Relaxed structures from a DFT study of hexafluoroacetylacetone (enol) adsorbed on Si(100)-(2×1), with one Cl on each dimer atom

They can include metastable forms and reference structures, such as a clean host or a free molecule. Learned potentials proposed many of the starting structures, and made any amorphous part.

A slab (C5Cl8F6H18O2Si56), relaxed in r2SCAN+rVV10 with the first 32 atoms held:
95
Lattice="10.8715 0 0 0 10.8715 0 0 0 32" pbc="T T F"
H 0.805 0.805 5.004
H 6.24 0.804 5
H 1.913 1.913 5.004
H 7.35 1.914 5
H 3.523 3.523 5.004
H 8.958 3.522 5
H 4.63 4.63 5.004
H 10.068 4.632 5
H 0.804 6.24 5
H 6.241 6.241 5.004
H 7.348 7.348 5.004
H 1.914 7.35 5
H 3.522 8.958 5
H 8.959 8.959 5.004
H 4.632 10.068 5
H 10.066 10.066 5.004
Si 0 0 5.927
Si 5.436 0 5.927
Si 2.718 2.718 5.927
Si 8.154 2.718 5.927
Si 0 5.436 5.927
Si 5.436 5.436 5.927
Si 2.718 8.154 5.927
Si 8.154 8.154 5.927
Si 4.077 1.359 7.286
Si 9.513 1.359 7.286
Si 1.359 4.077 7.286
Si 6.795 4.077 7.286
Si 4.077 6.795 7.286
Si 9.513 6.795 7.286
Si 1.359 9.513 7.286
Si 6.795 9.513 7.286
Si 8.132 0.022 8.643
Si 5.458 2.696 8.643
Si 10.85 2.74 8.643
Si 8.176 5.414 8.642
Si 2.697 5.457 8.643
Si 0.022 8.133 8.643
Si 5.414 8.176 8.642
Si 2.74 10.85 8.642
Si 1.359 1.359 9.922
Si 4.078 4.076 9.922
Si 6.797 6.796 9.921
Si 9.514 9.515 9.923
Si 6.796 1.36 10.078
Si 9.513 4.077 10.077
Si 1.359 6.795 10.076
Si 4.077 9.514 10.076
Si 0.001 0.003 11.247
Si 2.719 2.716 11.245
Si 5.439 5.435 11.242
Si 8.155 8.155 11.242
Si 5.436 0.001 11.474
Si 8.155 2.719 11.476
Si -0.001 5.437 11.473
Si 2.717 8.156 11.471
Si 9.58 1.295 12.73
Si 4.012 1.423 12.728
Si 1.422 4.009 12.722
Si 6.732 4.144 12.726
Si 4.146 6.733 12.716
Si 9.447 6.862 12.723
Si 6.862 9.448 12.723
Si 1.294 9.579 12.726
Si 2.216 0.501 13.943
Si 0.506 2.215 13.945
Si 4.934 3.223 13.937
Si 3.225 4.934 13.919
Si 7.652 5.942 13.94
Si 5.94 7.652 13.935
Si 10.368 8.657 13.938
Si 8.657 10.368 13.939
Cl 0.02 2.725 15.88
Cl 5.42 2.742 15.879
Cl 2.731 5.437 15.86
Cl 8.156 5.455 15.873
Cl 5.432 8.157 15.864
Cl 10.863 8.162 15.872
Cl 2.718 10.869 15.877
Cl 8.158 10.863 15.874
F 10.691 5.499 17.962
F 5.673 5.302 18.14
O 3.915 8.024 18.737
H 2.312 8.092 18.683
O 1.427 7.61 18.753
F 6.419 7.193 18.898
C 1.729 6.365 19.015
C 4.069 6.823 18.977
C 0.503 5.474 19.114
C 5.499 6.256 19.071
C 2.999 5.895 19.16
F 0.841 4.207 19.372
H 3.186 4.852 19.359
F 10.562 5.9 20.087
F 5.687 5.686 20.276

A slab (C5Cl8F6H18O2Si56), relaxed in r2SCAN+rVV10 with the first 32 atoms held:
95
Lattice="10.8715 0 0 0 10.8715 0 0 0 32" pbc="T T F"
H 0.805 0.805 5.004
H 6.24 0.804 5
H 1.913 1.913 5.004
H 7.35 1.914 5
H 3.523 3.523 5.004
H 8.958 3.522 5
H 4.63 4.63 5.004
H 10.068 4.632 5
H 0.804 6.24 5
H 6.241 6.241 5.004
H 7.348 7.348 5.004
H 1.914 7.35 5
H 3.522 8.958 5
H 8.959 8.959 5.004
H 4.632 10.068 5
H 10.066 10.066 5.004
Si 0 0 5.927
Si 5.436 0 5.927
Si 2.718 2.718 5.927
Si 8.154 2.718 5.927
Si 0 5.436 5.927
Si 5.436 5.436 5.927
Si 2.718 8.154 5.927
Si 8.154 8.154 5.927
Si 4.077 1.359 7.286
Si 9.513 1.359 7.286
Si 1.359 4.077 7.286
Si 6.795 4.077 7.286
Si 4.077 6.795 7.286
Si 9.513 6.795 7.286
Si 1.359 9.513 7.286
Si 6.795 9.513 7.286
Si 8.132 0.022 8.643
Si 5.458 2.696 8.642
Si 10.851 2.739 8.644
Si 8.176 5.413 8.643
Si 2.697 5.457 8.643
Si 0.022 8.132 8.642
Si 5.414 8.176 8.643
Si 2.74 10.851 8.643
Si 1.36 1.359 9.925
Si 4.077 4.075 9.922
Si 6.796 6.795 9.921
Si 9.515 9.514 9.921
Si 6.795 1.36 10.077
Si 9.513 4.076 10.078
Si 1.359 6.794 10.076
Si 4.077 9.514 10.077
Si 0.001 0 11.246
Si 2.72 2.717 11.249
Si 5.437 5.433 11.241
Si 8.157 8.153 11.241
Si 5.435 0.002 11.474
Si 8.155 2.716 11.475
Si 0.001 5.434 11.474
Si 2.716 8.155 11.472
Si 9.579 1.292 12.729
Si 4.013 1.424 12.732
Si 1.425 4.01 12.728
Si 6.729 4.141 12.724
Si 4.139 6.726 12.717
Si 9.45 6.861 12.723
Si 6.864 9.45 12.718
Si 1.294 9.578 12.728
Si 2.215 0.501 13.945
Si 0.504 2.214 13.944
Si 4.933 3.225 13.942
Si 3.221 4.935 13.939
Si 7.652 5.94 13.932
Si 5.941 7.648 13.916
Si 10.37 8.654 13.942
Si 8.659 10.365 13.941
Cl 0.005 2.718 15.876
Cl 5.429 2.745 15.883
Cl 2.737 5.441 15.873
Cl 8.131 5.454 15.874
Cl 0.001 8.148 15.87
Cl 5.444 8.149 15.856
Cl 2.709 10.868 15.88
Cl 8.156 10.863 15.874
F 2.463 8.07 18.006
F 8.344 8.327 18.107
H 4.981 5.562 18.841
O 6.587 5.62 18.869
O 4.101 6.056 18.89
F 9.098 6.444 18.877
C 6.753 6.833 19.022
C 4.418 7.313 19.06
C 8.189 7.392 19.06
C 3.201 8.218 19.114
C 5.693 7.781 19.157
F 3.554 9.504 19.212
H 5.892 8.834 19.28
F 2.433 7.911 20.166
F 8.418 7.981 20.248

A slab (C5Cl8F6H18O2Si56), relaxed in r2SCAN+rVV10 with the first 32 atoms held:
95
Lattice="10.8715 0 0 0 10.8715 0 0 0 32" pbc="T T F"
H 0.805 0.805 5.004
H 6.24 0.804 5
H 1.913 1.913 5.004
H 7.35 1.914 5
H 3.523 3.523 5.004
H 8.958 3.522 5
H 4.63 4.63 5.004
H 10.068 4.632 5
H 0.804 6.24 5
H 6.241 6.241 5.004
H 7.348 7.348 5.004
H 1.914 7.35 5
H 3.522 8.958 5
H 8.959 8.959 5.004
H 4.632 10.068 5
H 10.066 10.066 5.004
Si 0 0 5.927
Si 5.436 0 5.927
Si 2.718 2.718 5.927
Si 8.154 2.718 5.927
Si 0 5.436 5.927
Si 5.436 5.436 5.927
Si 2.718 8.154 5.927
Si 8.154 8.154 5.927
Si 4.077 1.359 7.286
Si 9.513 1.359 7.286
Si 1.359 4.077 7.286
Si 6.795 4.077 7.286
Si 4.077 6.795 7.286
Si 9.513 6.795 7.286
Si 1.359 9.513 7.286
Si 6.795 9.513 7.286
Si 8.132 0.022 8.642
Si 5.457 2.697 8.643
Si 10.85 2.74 8.643
Si 8.175 5.415 8.643
Si 2.696 5.458 8.642
Si 0.022 8.132 8.643
Si 5.414 8.176 8.643
Si 2.74 10.85 8.643
Si 1.36 1.359 9.923
Si 4.076 4.077 9.922
Si 6.794 6.796 9.922
Si 9.513 9.515 9.921
Si 6.795 1.358 10.076
Si 9.513 4.077 10.076
Si 1.361 6.795 10.076
Si 4.077 9.513 10.078
Si 0 0 11.245
Si 2.718 2.718 11.245
Si 5.434 5.438 11.244
Si 8.153 8.158 11.242
Si 5.436 0.001 11.475
Si 8.155 2.717 11.472
Si 0.003 5.436 11.472
Si 2.719 8.154 11.475
Si 9.58 1.295 12.725
Si 4.013 1.426 12.726
Si 1.426 4.012 12.726
Si 6.727 4.139 12.719
Si 4.142 6.73 12.728
Si 9.451 6.865 12.717
Si 6.861 9.449 12.727
Si 1.294 9.579 12.725
Si 2.216 0.504 13.938
Si 0.505 2.215 13.94
Si 4.933 3.223 13.941
Si 3.22 4.933 13.942
Si 7.652 5.94 13.917
Si 5.942 7.649 13.939
Si 10.367 8.66 13.938
Si 8.658 10.372 13.94
Cl 2.716 0.005 15.871
Cl 0.01 2.691 15.879
Cl 5.438 2.741 15.876
Cl 2.711 5.423 15.873
Cl 8.168 5.445 15.855
Cl 5.464 8.127 15.884
Cl 10.861 8.157 15.872
Cl 8.162 10.87 15.876
F 5.251 5.404 18.063
F 0.298 5.872 18.119
H 7.904 2.985 18.74
O 9.495 3.098 18.769
O 7.003 3.44 18.808
F 1.102 3.994 18.847
C 9.619 4.308 18.981
C 7.268 4.698 19.035
C 0.165 4.908 19.049
C 6.017 5.551 19.148
C 8.527 5.21 19.153
H 8.685 6.263 19.325
F 6.322 6.846 19.277
F 5.299 5.18 20.216
F 0.368 5.475 20.251

A slab (C5Cl8F6H18O2Si56), relaxed in r2SCAN+rVV10 with the first 32 atoms held:
95
Lattice="10.8715 0 0 0 10.8715 0 0 0 32" pbc="T T F"
H 0.805 0.805 5.004
H 6.24 0.804 5
H 1.913 1.913 5.004
H 7.35 1.914 5
H 3.523 3.523 5.004
H 8.958 3.522 5
H 4.63 4.63 5.004
H 10.068 4.632 5
H 0.804 6.24 5
H 6.241 6.241 5.004
H 7.348 7.348 5.004
H 1.914 7.35 5
H 3.522 8.958 5
H 8.959 8.959 5.004
H 4.632 10.068 5
H 10.066 10.066 5.004
Si 0 0 5.927
Si 5.436 0 5.927
Si 2.718 2.718 5.927
Si 8.154 2.718 5.927
Si 0 5.436 5.927
Si 5.436 5.436 5.927
Si 2.718 8.154 5.927
Si 8.154 8.154 5.927
Si 4.077 1.359 7.286
Si 9.513 1.359 7.286
Si 1.359 4.077 7.286
Si 6.795 4.077 7.286
Si 4.077 6.795 7.286
Si 9.513 6.795 7.286
Si 1.359 9.513 7.286
Si 6.795 9.513 7.286
Si 8.133 0.021 8.643
Si 5.459 2.696 8.643
Si 10.85 2.739 8.643
Si 8.176 5.414 8.642
Si 2.697 5.457 8.643
Si 0.022 8.132 8.643
Si 5.415 8.175 8.642
Si 2.74 10.85 8.642
Si 1.359 1.357 9.922
Si 4.077 4.076 9.922
Si 6.797 6.795 9.921
Si 9.513 9.513 9.924
Si 6.796 1.359 10.078
Si 9.512 4.076 10.077
Si 1.359 6.794 10.076
Si 4.077 9.513 10.076
Si 0 0.001 11.246
Si 2.719 2.714 11.243
Si 5.439 5.435 11.241
Si 8.155 8.152 11.245
Si 5.437 -0.001 11.473
Si 8.156 2.717 11.476
Si 10.87 5.435 11.473
Si 2.717 8.155 11.471
Si 9.581 1.294 12.73
Si 4.011 1.421 12.725
Si 1.421 4.006 12.721
Si 6.731 4.142 12.724
Si 4.145 6.732 12.716
Si 9.447 6.858 12.727
Si 6.861 9.447 12.724
Si 1.293 9.577 12.725
Si 2.219 0.496 13.943
Si 0.51 2.21 13.945
Si 4.933 3.22 13.935
Si 3.224 4.93 13.916
Si 7.647 5.939 13.939
Si 5.938 7.651 13.936
Si 10.367 8.656 13.939
Si 8.656 10.367 13.94
Cl 0.025 2.712 15.883
Cl 5.412 2.741 15.877
Cl 2.725 5.439 15.854
Cl 8.134 5.445 15.879
Cl 5.448 8.144 15.871
Cl 10.866 8.161 15.873
Cl 2.722 10.854 15.869
Cl 8.156 10.865 15.873
F 2.807 2.436 18.102
F 2.249 8.317 18.179
F 4.186 9.148 18.688
O 4.741 4.183 18.926
H 5.206 5.079 18.864
O 5.101 6.675 18.861
C 3.882 6.808 19.004
C 3.29 8.231 19.027
C 3.475 4.461 19.082
C 2.607 3.218 19.167
F 1.308 3.534 19.22
C 2.966 5.724 19.151
H 1.906 5.891 19.262
F 2.912 2.512 20.264
F 2.834 8.514 20.26

A slab (C5Cl8F6H18O2Si56), relaxed in r2SCAN+rVV10 with the first 32 atoms held:
95
Lattice="10.8715 0 0 0 10.8715 0 0 0 32" pbc="T T F"
H 0.805 0.805 5.004
H 6.24 0.804 5
H 1.913 1.913 5.004
H 7.35 1.914 5
H 3.523 3.523 5.004
H 8.958 3.522 5
H 4.63 4.63 5.004
H 10.068 4.632 5
H 0.804 6.24 5
H 6.241 6.241 5.004
H 7.348 7.348 5.004
H 1.914 7.35 5
H 3.522 8.958 5
H 8.959 8.959 5.004
H 4.632 10.068 5
H 10.066 10.066 5.004
Si 0 0 5.927
Si 5.436 0 5.927
Si 2.718 2.718 5.927
Si 8.154 2.718 5.927
Si 0 5.436 5.927
Si 5.436 5.436 5.927
Si 2.718 8.154 5.927
Si 8.154 8.154 5.927
Si 4.077 1.359 7.286
Si 9.513 1.359 7.286
Si 1.359 4.077 7.286
Si 6.795 4.077 7.286
Si 4.077 6.795 7.286
Si 9.513 6.795 7.286
Si 1.359 9.513 7.286
Si 6.795 9.513 7.286
Si 8.133 0.021 8.643
Si 5.458 2.696 8.643
Si 10.85 2.74 8.642
Si 8.176 5.414 8.643
Si 2.696 5.459 8.642
Si 0.021 8.133 8.644
Si 5.414 8.176 8.642
Si 2.74 10.85 8.643
Si 1.356 1.357 9.921
Si 4.076 4.077 9.92
Si 6.796 6.798 9.921
Si 9.513 9.513 9.926
Si 6.796 1.358 10.077
Si 9.514 4.077 10.077
Si 1.359 6.795 10.078
Si 4.077 9.512 10.077
Si 0.001 0.001 11.249
Si 2.715 2.718 11.239
Si 5.436 5.438 11.239
Si 8.153 8.154 11.247
Si 8.156 2.716 11.473
Si 0 5.437 11.475
Si 2.717 8.154 11.476
Si 5.437 10.869 11.473
Si 9.578 1.294 12.73
Si 4.006 1.421 12.716
Si 1.422 4.007 12.724
Si 6.734 4.148 12.714
Si 4.147 6.731 12.723
Si 9.447 6.86 12.727
Si 6.859 9.446 12.729
Si 1.294 9.579 12.731
Si 2.215 0.506 13.943
Si 0.502 2.215 13.948
Si 4.94 3.215 13.917
Si 3.226 4.927 13.925
Si 7.654 5.935 13.943
Si 5.943 7.646 13.943
Si 10.367 8.656 13.942
Si 8.656 10.367 13.942
Cl 5.487 2.679 15.832
Cl 2.726 0.024 15.878
Cl 0.012 2.712 15.883
Cl 8.134 5.443 15.875
Cl 2.677 5.459 15.854
Cl 5.441 8.127 15.879
Cl 10.859 8.164 15.878
Cl 8.169 10.86 15.877
F 2.841 2.918 18.037
H 3.88 4.771 18.036
F 8.681 1.872 18.412
O 4.748 4.708 18.465
F 4.001 1.299 18.906
C 4.963 3.472 18.891
O 7.507 4.939 18.876
C 3.724 2.597 19.007
F 9.784 3.614 19.076
C 7.4 3.759 19.115
C 6.173 2.994 19.243
C 8.684 2.902 19.284
H 6.233 1.964 19.566
F 3.11 2.804 20.181
F 8.742 2.377 20.523
